Relaxed surfaces of InAgHg2Te4 (P-42m)

Miller indices refer to the conventional cell with roughly a = 6.4 Å, c = 6.4 Å. A slab's termination, or an adsorbate's site, needn't be the most stable one. Unless it was free, the lattice is the bulk crystal's, which may come from another functional.

A (001) slab (2 Ag, 4 Hg, 2 In and 8 Te atoms), relaxed in r2SCAN:
16
Lattice="6.5415 0 0 0 6.5415 0 0 0 27.4049" pbc="T T F"
Hg 0 3.271 8.652
Te 4.749 1.338 8.787
Te 1.792 5.203 8.787
Ag 3.271 3.271 10.257
In 0 0 10.56
Te 1.648 1.748 12.04
Te 4.894 4.793 12.04
Hg 3.271 0 13.569
Hg 0 3.271 13.836
Te 4.793 1.648 15.365
Te 1.748 4.894 15.365
In 0 0 16.845
Ag 3.271 3.271 17.148
Te 1.338 1.792 18.618
Te 5.203 4.749 18.618
Hg 3.271 0 18.753

A (001) slab (2 Ag, 4 Hg, 2 In and 8 Te atoms), relaxed in r2SCAN with the first 8 atoms held:
16
Lattice="6.5415 0 0 0 6.5415 0 0 0 25.8188" pbc="T T F"
Hg 3.271 0 10.451
Hg 0 3.271 10.451
Te 4.883 1.658 12.116
Te 1.658 4.883 12.116
In 0 0 13.702
Ag 3.271 3.271 13.702
Te 1.658 1.658 15.289
Te 4.883 4.883 15.289
In 0 0 6.526
Ag 3.271 3.271 8.344
Te 1.454 1.454 8.763
Te 5.087 5.087 8.763
Hg 3.271 0 16.998
Hg 0 3.271 16.998
Te 4.261 2.281 18.586
Te 2.281 4.261 18.586

A (110) slab (3 Ag, 6 Hg, 3 In and 12 Te atoms), relaxed in r2SCAN with the first 8 atoms held:
24
Lattice="6.5025 0 0 0 9.2511 0 0 0 25.9963" pbc="T T F"
Te 1.586 4.626 11.826
Te 1.586 0 11.89
Hg 3.251 2.313 11.858
Hg 3.251 6.938 11.858
Ag 0 0 14.171
Te 4.916 2.28 14.171
In 0 4.626 14.171
Te 4.916 6.971 14.171
Te 1.584 4.626 6.888
Te 1.47 0 7.178
Hg 2.812 2.385 7.864
Hg 2.812 6.866 7.864
Ag 0.278 4.626 9.314
In 6.469 0 9.551
Te 4.997 2.414 9.6
Te 4.997 6.837 9.6
Te 1.728 0 16.357
Te 1.588 4.626 16.506
Hg 3.368 2.409 16.586
Hg 3.368 6.842 16.586
In 6.096 0 18.1
Ag 5.963 4.626 18.236
Te 4.809 2.269 18.997
Te 4.809 6.982 18.997

A (102) slab (4 Ag, 8 Hg, 4 In and 16 Te atoms), relaxed in r2SCAN with the first 14 atoms held:
32
Lattice="6.5415 0 0 0 14.6098 0 0 0 27.5016" pbc="T T F"
Hg 3.271 4.341 11.567
In 0 11.646 11.567
Te 4.883 13.837 12.249
Te 1.658 6.567 12.32
Hg 0 1.412 13.023
Ag 3.271 8.717 13.023
Te 1.658 10.867 13.726
Te 4.883 3.597 13.796
In 0 5.788 14.479
Hg 3.271 13.093 14.479
Te 1.658 0.709 15.232
Te 4.883 7.979 15.161
Ag 3.271 2.859 15.934
Hg 0 10.164 15.934
Te 4.716 1.068 7.828
Hg 6.506 13.842 8.509
Te 4.717 5.329 9.247
Te 1.751 12.097 9.336
In 6.022 2.949 9.407
Ag 3.3 14.349 9.985
Te 4.675 9.708 10.692
Te 1.695 2.054 10.767
Hg 6.053 7.377 10.792
Te 1.492 4.921 16.655
Te 4.818 12.358 16.7
Hg 2.622 7.449 16.864
In 6.407 14.601 17.31
Te 5.112 2.396 18.037
Te 1.416 9.455 18.251
Ag 2.606 11.883 18.253
Hg 3.162 0.868 18.95
Te 1.241 13.814 19.666
